Relaxed structures from a DFT study of AlHMe2 adsorbed on bare Si(100), with buckled dimers (p(2×2))

They can include metastable forms and reference structures, such as a clean host or a free molecule. Learned potentials proposed many of the starting structures, and made any amorphous part.

A slab (AlC2H23Si56), relaxed in r2SCAN+rVV10 with the first 32 atoms held:
82
Lattice="10.8715 0 0 0 10.8715 0 0 0 30" pbc="T T F"
H 0.814 0.797 5.007
H 6.227 0.815 5
H 1.92 1.904 5.007
H 7.338 1.927 5
H 3.515 3.532 5.007
H 8.969 3.509 5
H 4.622 4.638 5.007
H 10.08 4.62 5
H 6.25 6.233 5.007
H 0.791 6.251 5
H 7.356 7.339 5.007
H 1.903 7.362 5
H 3.533 8.945 5
H 8.951 8.968 5.007
H 4.644 10.056 5
H 10.057 10.074 5.007
Si 0 0 5.929
Si 5.436 0 5.929
Si 2.718 2.718 5.929
Si 8.154 2.718 5.929
Si 0 5.436 5.929
Si 5.436 5.436 5.929
Si 2.718 8.154 5.929
Si 8.154 8.154 5.929
Si 4.077 1.359 7.287
Si 9.513 1.359 7.287
Si 1.359 4.077 7.287
Si 6.795 4.077 7.287
Si 4.077 6.795 7.287
Si 9.513 6.795 7.287
Si 1.359 9.513 7.287
Si 6.795 9.513 7.287
Si 8.143 0.005 8.65
Si 5.48 2.679 8.645
Si 10.827 2.763 8.638
Si 2.711 5.448 8.647
Si 8.176 5.416 8.636
Si 0.035 8.111 8.647
Si 5.388 8.202 8.636
Si 2.721 10.87 8.648
Si 1.327 1.389 9.911
Si 4.088 4.048 9.917
Si 6.782 6.809 9.872
Si 9.536 9.497 9.928
Si 6.821 1.346 10.094
Si 9.499 4.092 10.098
Si 1.371 6.771 10.091
Si 4.057 9.537 10.091
Si 0.003 0 11.249
Si 2.715 2.717 11.245
Si 5.456 5.446 11.204
Si 8.132 8.134 11.224
Si 5.412 0.039 11.49
Si 8.183 2.7 11.509
Si 0.019 5.41 11.509
Si 2.683 8.179 11.482
Si 3.996 1.479 12.744
Si 6.654 4.054 12.741
Si 4.161 6.766 12.679
Si 6.825 9.444 12.709
Si 1.254 9.597 12.745
Si 9.704 1.383 12.807
Si 1.34 3.893 12.804
Si 9.543 6.937 12.752
Si 3.401 4.704 13.469
Si 7.558 6.035 13.531
Si 8.898 10.196 13.483
Si 2.232 0.495 13.965
Si 5.891 7.695 13.999
Si 4.98 3.142 14.155
Si 10.462 8.614 14.155
Si 0.503 2.222 14.291
H 3.786 9.967 15.189
C 2.983 10.631 15.557
H 2.632 7.184 15.921
H 2.261 10.043 16.126
H 3.438 0.513 16.201
Al 4.968 8.167 16.246
C 3.396 7.117 16.703
H 3.657 6.056 16.794
H 5.753 9.138 17.218
H 2.938 7.427 17.645

A slab (AlC2H23Si56), relaxed in r2SCAN+rVV10 with the first 32 atoms held:
82
Lattice="10.8715 0 0 0 10.8715 0 0 0 30" pbc="T T F"
H 0.814 0.797 5.007
H 6.227 0.815 5
H 1.92 1.904 5.007
H 7.338 1.927 5
H 3.515 3.532 5.007
H 8.969 3.509 5
H 4.622 4.638 5.007
H 10.08 4.62 5
H 6.25 6.233 5.007
H 0.791 6.251 5
H 7.356 7.339 5.007
H 1.903 7.362 5
H 3.533 8.945 5
H 8.951 8.968 5.007
H 4.644 10.056 5
H 10.057 10.074 5.007
Si 0 0 5.929
Si 5.436 0 5.929
Si 2.718 2.718 5.929
Si 8.154 2.718 5.929
Si 0 5.436 5.929
Si 5.436 5.436 5.929
Si 2.718 8.154 5.929
Si 8.154 8.154 5.929
Si 4.077 1.359 7.287
Si 9.513 1.359 7.287
Si 1.359 4.077 7.287
Si 6.795 4.077 7.287
Si 4.077 6.795 7.287
Si 9.513 6.795 7.287
Si 1.359 9.513 7.287
Si 6.795 9.513 7.287
Si 8.143 0.005 8.65
Si 5.48 2.679 8.645
Si 10.827 2.763 8.638
Si 2.711 5.448 8.647
Si 8.176 5.416 8.636
Si 0.035 8.112 8.647
Si 5.388 8.202 8.636
Si 2.721 10.869 8.648
Si 1.327 1.389 9.91
Si 4.089 4.049 9.917
Si 6.782 6.81 9.872
Si 9.537 9.498 9.928
Si 6.821 1.346 10.094
Si 9.499 4.092 10.098
Si 1.371 6.771 10.091
Si 4.057 9.536 10.091
Si 0.004 0 11.249
Si 2.716 2.718 11.244
Si 5.457 5.446 11.204
Si 8.132 8.134 11.224
Si 5.411 0.039 11.49
Si 8.183 2.7 11.509
Si 0.019 5.409 11.509
Si 2.683 8.179 11.482
Si 3.996 1.478 12.743
Si 6.654 4.054 12.741
Si 4.161 6.766 12.678
Si 6.823 9.443 12.71
Si 1.254 9.597 12.746
Si 9.704 1.382 12.806
Si 1.34 3.892 12.804
Si 9.542 6.937 12.752
Si 3.401 4.704 13.469
Si 7.557 6.035 13.533
Si 8.897 10.196 13.483
Si 2.232 0.495 13.965
Si 5.89 7.696 14.001
Si 4.98 3.142 14.154
Si 10.461 8.613 14.153
Si 0.503 2.222 14.291
H 3.796 9.975 15.182
C 2.989 10.632 15.555
H 2.618 7.196 15.912
H 2.274 10.038 16.125
H 3.442 0.514 16.2
Al 4.955 8.178 16.242
C 3.379 7.131 16.696
H 3.639 6.071 16.793
H 5.74 9.146 17.218
H 2.919 7.446 17.635

A slab (AlC2H23Si56), relaxed in r2SCAN+rVV10 with the first 32 atoms held:
82
Lattice="10.8715 0 0 0 10.8715 0 0 0 30" pbc="T T F"
H 0.814 0.797 5.007
H 6.227 0.815 5
H 1.92 1.904 5.007
H 7.338 1.927 5
H 3.515 3.532 5.007
H 8.969 3.509 5
H 4.622 4.638 5.007
H 10.08 4.62 5
H 6.25 6.233 5.007
H 0.791 6.251 5
H 7.356 7.339 5.007
H 1.903 7.362 5
H 3.533 8.945 5
H 8.951 8.968 5.007
H 4.644 10.056 5
H 10.057 10.074 5.007
Si 0 0 5.929
Si 5.436 0 5.929
Si 2.718 2.718 5.929
Si 8.154 2.718 5.929
Si 0 5.436 5.929
Si 5.436 5.436 5.929
Si 2.718 8.154 5.929
Si 8.154 8.154 5.929
Si 4.077 1.359 7.287
Si 9.513 1.359 7.287
Si 1.359 4.077 7.287
Si 6.795 4.077 7.287
Si 4.077 6.795 7.287
Si 9.513 6.795 7.287
Si 1.359 9.513 7.287
Si 6.795 9.513 7.287
Si 8.149 -0.001 8.645
Si 5.472 2.683 8.637
Si 10.849 2.75 8.646
Si 8.17 5.423 8.641
Si 2.69 5.461 8.647
Si 0.037 8.111 8.643
Si 5.389 8.201 8.645
Si 2.733 10.859 8.644
Si 1.366 1.375 9.926
Si 4.087 4.067 9.896
Si 6.791 6.825 9.899
Si 9.525 9.478 9.921
Si 6.796 1.326 10.074
Si 9.524 4.107 10.081
Si 1.36 6.789 10.113
Si 4.044 9.529 10.106
Si 2.704 2.763 11.248
Si 5.325 5.558 11.184
Si 0.007 10.864 11.225
Si 8.155 8.142 11.26
Si 8.181 2.687 11.427
Si 0.001 5.432 11.534
Si 2.715 8.152 11.523
Si 5.446 10.856 11.505
Si 6.694 4.199 12.536
Si 9.648 1.336 12.734
Si 4.025 1.453 12.753
Si 1.475 4.035 12.775
Si 4.13 6.735 12.804
Si 9.458 6.912 12.778
Si 6.753 9.324 12.781
Si 1.186 9.495 12.775
Si 1.949 0.701 13.511
Si 8.813 10.15 13.468
Si 4.679 3.495 13.778
Si 7.51 6.07 13.859
Si 0.442 2.333 14.1
Si 3.034 5.147 14.197
Si 5.771 7.709 14.239
Si 10.381 8.591 14.2
Al 7.097 3.613 14.851
H 5.356 3.242 15.214
H 7.424 1.215 15.548
C 7.952 5.418 15.732
H 8.94 2.103 15.821
C 7.852 2.164 15.881
H 8.863 4.837 15.916
H 8.186 6.439 16.055
H 7.171 5.147 16.467
H 7.57 2.303 16.93

A slab (AlC2H23Si56), relaxed in r2SCAN+rVV10 with the first 32 atoms held:
82
Lattice="10.8715 0 0 0 10.8715 0 0 0 30" pbc="T T F"
H 0.814 0.797 5.007
H 6.227 0.815 5
H 1.92 1.904 5.007
H 7.338 1.927 5
H 3.515 3.532 5.007
H 8.969 3.509 5
H 4.622 4.638 5.007
H 10.08 4.62 5
H 6.25 6.233 5.007
H 0.791 6.251 5
H 7.356 7.339 5.007
H 1.903 7.362 5
H 3.533 8.945 5
H 8.951 8.968 5.007
H 4.644 10.056 5
H 10.057 10.074 5.007
Si 0 0 5.929
Si 5.436 0 5.929
Si 2.718 2.718 5.929
Si 8.154 2.718 5.929
Si 0 5.436 5.929
Si 5.436 5.436 5.929
Si 2.718 8.154 5.929
Si 8.154 8.154 5.929
Si 4.077 1.359 7.287
Si 9.513 1.359 7.287
Si 1.359 4.077 7.287
Si 6.795 4.077 7.287
Si 4.077 6.795 7.287
Si 9.513 6.795 7.287
Si 1.359 9.513 7.287
Si 6.795 9.513 7.287
Si 8.158 0.014 8.645
Si 5.502 2.67 8.64
Si 10.8 2.765 8.644
Si 8.155 5.421 8.649
Si 2.709 5.459 8.63
Si 0.041 8.127 8.649
Si 2.724 10.858 8.637
Si 5.4 8.171 8.657
Si 1.31 1.37 9.877
Si 4.124 4.08 9.86
Si 6.772 6.777 9.95
Si 9.537 9.514 9.935
Si 6.863 1.352 10.107
Si 9.452 4.088 10.119
Si 1.371 6.778 10.082
Si 4.06 9.527 10.078
Si 2.695 2.761 11.085
Si 8.155 8.152 11.232
Si 0.012 0.016 11.284
Si 5.43 5.389 11.294
Si 5.475 10.869 11.443
Si 10.84 5.439 11.467
Si 2.728 8.142 11.485
Si 8.155 2.714 11.623
Si 4.003 1.493 12.507
Si 1.454 4.011 12.604
Si 4.211 6.77 12.729
Si 6.829 9.399 12.747
Si 1.194 9.46 12.74
Si 9.475 6.911 12.751
Si 9.728 1.371 12.903
Si 6.58 4.029 12.937
Si 7.403 6.134 13.536
Si 8.903 10.159 13.535
Si 2.249 0.479 13.629
Si 3.121 5.045 13.866
Si 0.75 2.307 14.082
Si 4.598 3.159 14.074
Si 5.863 7.741 14.144
Si 10.428 8.542 14.201
H 2.876 0.32 15.074
H 1.907 6.5 15.461
C 2.519 5.6 15.575
Al 2.821 2.148 15.663
H 1.9 4.852 16.079
H 3.366 5.847 16.219
C 2.752 1.973 17.598
H 1.875 1.397 17.905
H 3.646 1.476 17.983
H 2.69 2.958 18.067

A slab (AlC2H23Si56), relaxed in r2SCAN+rVV10 with the first 32 atoms held:
82
Lattice="10.8715 0 0 0 10.8715 0 0 0 30" pbc="T T F"
H 0.814 0.797 5.007
H 6.227 0.815 5
H 1.92 1.904 5.007
H 7.338 1.927 5
H 3.515 3.532 5.007
H 8.969 3.509 5
H 4.622 4.638 5.007
H 10.08 4.62 5
H 6.25 6.233 5.007
H 0.791 6.251 5
H 7.356 7.339 5.007
H 1.903 7.362 5
H 3.533 8.945 5
H 8.951 8.968 5.007
H 4.644 10.056 5
H 10.057 10.074 5.007
Si 0 0 5.929
Si 5.436 0 5.929
Si 2.718 2.718 5.929
Si 8.154 2.718 5.929
Si 0 5.436 5.929
Si 5.436 5.436 5.929
Si 2.718 8.154 5.929
Si 8.154 8.154 5.929
Si 4.077 1.359 7.287
Si 9.513 1.359 7.287
Si 1.359 4.077 7.287
Si 6.795 4.077 7.287
Si 4.077 6.795 7.287
Si 9.513 6.795 7.287
Si 1.359 9.513 7.287
Si 6.795 9.513 7.287
Si 8.16 0.004 8.649
Si 5.478 2.675 8.637
Si 10.819 2.764 8.64
Si 8.162 5.424 8.644
Si 2.699 5.465 8.642
Si 0.044 8.118 8.646
Si 5.4 8.179 8.648
Si 2.728 10.858 8.642
Si 1.32 1.366 9.893
Si 4.091 4.066 9.883
Si 6.774 6.791 9.928
Si 9.553 9.499 9.932
Si 6.829 1.346 10.081
Si 9.489 4.106 10.098
Si 1.376 6.798 10.108
Si 4.054 9.512 10.084
Si 2.632 2.793 11.158
Si 5.413 5.418 11.245
Si 8.154 8.152 11.233
Si 0.025 10.869 11.278
Si 5.455 10.853 11.45
Si 8.172 2.7 11.508
Si 10.87 5.446 11.497
Si 2.728 8.166 11.535
Si 3.994 1.501 12.547
Si 1.37 3.962 12.736
Si 4.191 6.728 12.75
Si 9.701 1.393 12.791
Si 6.692 4.087 12.767
Si 9.533 6.963 12.762
Si 6.813 9.38 12.754
Si 1.26 9.567 12.816
Si 7.474 6.161 13.503
Si 8.876 10.209 13.49
Si 2.11 0.707 13.802
Si 3.114 4.994 13.937
Si 4.812 3.289 13.971
Si 5.872 7.691 14.133
Si 10.432 8.63 14.201
Si 0.429 2.385 14.258
Al 4.484 1.221 15.124
H 2.787 0.571 15.268
C 2.631 5.482 15.691
H 1.88 6.276 15.652
H 6.583 0.02 15.892
H 5.196 9.805 16.067
H 2.202 4.635 16.229
H 3.496 5.854 16.243
C 5.527 10.839 16.168
H 5.447 0.255 17.221

A slab (H16Si56), relaxed in r2SCAN+rVV10 with the first 32 atoms held:
72
Lattice="10.8715 0 0 0 10.8715 0 0 0 26" pbc="T T F"
H 0.814 0.797 5.007
H 6.227 0.815 5
H 1.92 1.904 5.007
H 7.338 1.927 5
H 3.515 3.532 5.007
H 8.969 3.509 5
H 4.622 4.638 5.007
H 10.08 4.62 5
H 6.25 6.233 5.007
H 0.791 6.251 5
H 7.356 7.339 5.007
H 1.903 7.362 5
H 3.533 8.945 5
H 8.951 8.968 5.007
H 4.644 10.056 5
H 10.057 10.074 5.007
Si 0 0 5.929
Si 5.436 0 5.929
Si 2.718 2.718 5.929
Si 8.154 2.718 5.929
Si 0 5.436 5.929
Si 5.436 5.436 5.929
Si 2.718 8.154 5.929
Si 8.154 8.154 5.929
Si 4.077 1.359 7.287
Si 9.513 1.359 7.287
Si 1.359 4.077 7.287
Si 6.795 4.077 7.287
Si 4.077 6.795 7.287
Si 9.513 6.795 7.287
Si 1.359 9.513 7.287
Si 6.795 9.513 7.287
Si 8.145 0.009 8.648
Si 5.468 2.685 8.643
Si 10.837 2.757 8.643
Si 8.175 5.422 8.642
Si 2.697 5.457 8.645
Si 0.044 8.11 8.643
Si 5.397 8.189 8.642
Si 2.733 10.851 8.641
Si 1.344 1.365 9.901
Si 4.083 4.07 9.906
Si 6.79 6.811 9.901
Si 9.536 9.489 9.91
Si 6.806 1.349 10.087
Si 9.511 4.103 10.097
Si 1.37 6.784 10.111
Si 4.051 9.514 10.096
Si 10.868 0.004 11.235
Si 2.668 2.759 11.222
Si 5.394 5.486 11.22
Si 8.15 8.158 11.238
Si 8.166 2.713 11.48
Si 0.006 5.433 11.53
Si 2.721 8.148 11.529
Si 5.441 10.86 11.48
Si 3.997 1.419 12.718
Si 6.736 4.16 12.716
Si 9.655 1.367 12.76
Si 1.429 3.987 12.787
Si 4.167 6.724 12.786
Si 9.52 6.955 12.778
Si 6.783 9.37 12.764
Si 1.2 9.507 12.776
Si 1.913 0.728 13.491
Si 4.622 3.534 13.469
Si 7.427 6.245 13.492
Si 8.838 10.185 13.49
Si 3.076 5.079 14.125
Si 0.41 2.342 14.193
Si 5.809 7.743 14.195
Si 10.41 8.617 14.223
